Relaxed structures: I-4 Cu2ZnGeTe4(001) on P42/ncm AuBr(001)

2 cells of Cu2ZnGeTe4(001) on 4 of AuBr(001), with [110] along [100]; the film is strained by −1.3% and −1.3% in the plane and +1.6% along its normal. The learned potential PET-MAD placed the film on the substrate, for up to three pairs of terminations. DFT then relaxed up to 6 Å on each side of the interface, with the rest of the substrate held and the rest of the film rigid, and the same atoms of each slab alone.

The interface (24 Au, 24 Br, 16 Cu, 8 Ge, 32 Te and 8 Zn atoms), relaxed in r2SCAN+rVV10:
112
Lattice="8.3673 0 0 0 8.3673 0 0 0 56" pbc="T T F"
Br 0.002 2.089 6.805
Br 4.186 2.089 6.805
Br 0.002 6.273 6.805
Br 4.186 6.273 6.805
Au 1.048 1.041 8.798
Au 5.231 1.041 8.798
Au 3.141 3.131 8.8
Au 7.325 3.131 8.8
Au 1.048 5.225 8.798
Au 5.231 5.225 8.798
Au 3.141 7.314 8.8
Au 7.325 7.314 8.8
Br 2.095 4.176 10.784
Br 6.278 4.176 10.784
Br 2.095 8.36 10.784
Br 6.278 8.36 10.784
Br 0 2.092 13.087
Br 4.184 2.092 13.087
Br 0 6.276 13.087
Br 4.184 6.276 13.087
Au 3.138 1.046 15.073
Au 7.321 1.046 15.073
Au 1.046 3.138 15.073
Au 5.23 3.138 15.073
Au 3.138 5.23 15.073
Au 7.321 5.23 15.073
Au 1.046 7.321 15.073
Au 5.23 7.321 15.073
Br 2.092 0 17.059
Br 6.276 0 17.059
Br 2.092 4.184 17.059
Br 6.276 4.184 17.059
Br 0.04 2.049 19.329
Br 4.142 6.316 19.29
Br 4.188 2.081 19.372
Br 0.028 6.22 19.363
Au 5.22 5.212 21.222
Au 1.047 1.014 21.343
Au 5.237 0.998 21.339
Au 7.312 3.113 21.273
Au 3.126 7.297 21.329
Au 7.335 7.273 21.333
Au 3.132 3.111 21.362
Au 1.056 5.181 21.37
Br 6.157 4.091 23.24
Br 2.087 8.326 23.33
Br 6.297 8.314 23.316
Br 2.094 4.138 23.369
Ge 7.222 4.083 26.044
Te 4.317 1.679 26.123
Te 0.103 6.309 26.178
Te 4.277 6.495 26.217
Te 0.176 1.879 26.337
Cu 4.845 4.101 26.423
Zn 6.323 1.52 27.739
Cu 2.379 1.962 27.717
Cu 6.354 5.822 27.724
Zn 2.251 6.024 27.719
Te 6.389 3.775 29.325
Te 2.093 3.923 29.303
Te 6.261 7.84 29.326
Te 2.193 8.219 29.272
Cu 0.053 3.908 30.815
Ge 4.235 3.909 30.82
Ge 0.052 8.093 30.82
Cu 4.237 8.092 30.815
Te 4.283 1.769 32.349
Te 0.013 1.865 32.347
Te 0.099 5.953 32.349
Te 4.196 6.049 32.347
Cu 6.332 1.821 33.846
Cu 2.148 6.005 33.846
Zn 2.147 1.822 33.852
Zn 6.331 6.006 33.852
Te 6.284 3.865 35.35
Te 2.1 8.049 35.35
Te 2.186 3.961 35.351
Te 6.37 8.144 35.351
Ge 0.052 3.909 36.88
Cu 4.237 3.908 36.876
Cu 0.053 8.092 36.876
Ge 4.235 8.093 36.88
Te 0.099 1.769 38.409
Te 4.196 1.865 38.408
Te 0.013 6.049 38.408
Te 4.283 5.953 38.409
Cu 2.148 1.821 39.906
Zn 6.331 1.822 39.912
Zn 2.147 6.006 39.912
Cu 6.332 6.005 39.906
Te 2.1 3.865 41.41
Te 6.37 3.961 41.411
Te 6.284 8.049 41.41
Te 2.186 8.144 41.411
Cu 0.053 3.908 42.936
Ge 4.235 3.909 42.94
Ge 0.052 8.093 42.94
Cu 4.237 8.092 42.936
Te 8.336 1.849 44.429
Te 0.145 5.97 44.426
Te 4.261 1.802 44.501
Te 4.214 6.017 44.501
Zn 2.087 1.991 45.96
Cu 6.324 2.033 45.978
Cu 2.154 5.795 45.984
Zn 6.393 5.837 45.955
Te 2.388 8.042 47.381
Te 6.11 8.151 47.372
Te 1.467 3.947 47.589
Te 7.001 3.879 47.583
Cu 0.063 8.081 48.047
Ge 4.256 8.069 49.207

The strained slab of I-4 Cu2ZnGeTe4(001) alone (16 Cu, 8 Ge, 32 Te and 8 Zn atoms), relaxed in r2SCAN+rVV10:
64
Lattice="8.3673 0 0 0 8.3673 0 0 0 38.4" pbc="T T F"
Ge 1.294 3.737 7.599
Te 4.167 6.308 7.929
Te 0.099 1.5 8.005
Te 4.204 1.45 8.006
Te 8.261 5.857 8.159
Cu 3.55 3.888 8.509
Zn 6.285 1.788 9.467
Cu 2.17 1.957 9.543
Cu 6.032 5.847 9.536
Zn 2.104 6.262 9.493
Te 6.402 3.885 11.083
Te 2.122 4.012 11.104
Te 6.3 7.967 11.055
Te 2.231 8.291 11.119
Cu 0.079 3.891 12.604
Ge 4.261 3.892 12.608
Ge 0.077 8.076 12.608
Cu 4.262 8.075 12.604
Te 0.038 1.848 14.136
Te 4.308 1.752 14.137
Te 0.125 5.936 14.137
Te 4.221 6.032 14.136
Zn 2.172 1.805 15.64
Cu 6.357 1.804 15.634
Cu 2.173 5.988 15.634
Zn 6.356 5.989 15.64
Te 6.309 3.848 17.138
Te 2.211 3.943 17.139
Te 2.125 8.032 17.138
Te 6.395 8.127 17.139
Ge 0.077 3.892 18.668
Cu 4.262 3.891 18.664
Cu 0.079 8.075 18.664
Ge 4.261 8.076 18.668
Te 0.125 1.752 20.197
Te 4.221 1.848 20.196
Te 4.308 5.936 20.197
Te 0.038 6.032 20.196
Cu 2.173 1.804 21.695
Zn 6.356 1.805 21.7
Zn 2.172 5.989 21.7
Cu 6.357 5.988 21.695
Te 2.125 3.848 23.198
Te 6.395 3.943 23.2
Te 6.309 8.032 23.198
Te 2.211 8.127 23.2
Cu 0.079 3.891 24.724
Ge 4.261 3.892 24.728
Ge 0.077 8.076 24.728
Cu 4.262 8.075 24.724
Te 8.361 1.832 26.217
Te 0.17 5.952 26.215
Te 4.287 1.785 26.289
Te 4.239 6 26.289
Zn 2.112 1.974 27.748
Zn 6.418 5.82 27.743
Cu 6.349 2.015 27.767
Cu 2.179 5.778 27.772
Te 2.413 8.025 29.169
Te 6.135 8.134 29.16
Te 1.492 3.93 29.378
Te 7.026 3.862 29.371
Cu 0.088 8.063 29.835
Ge 4.282 8.052 30.995
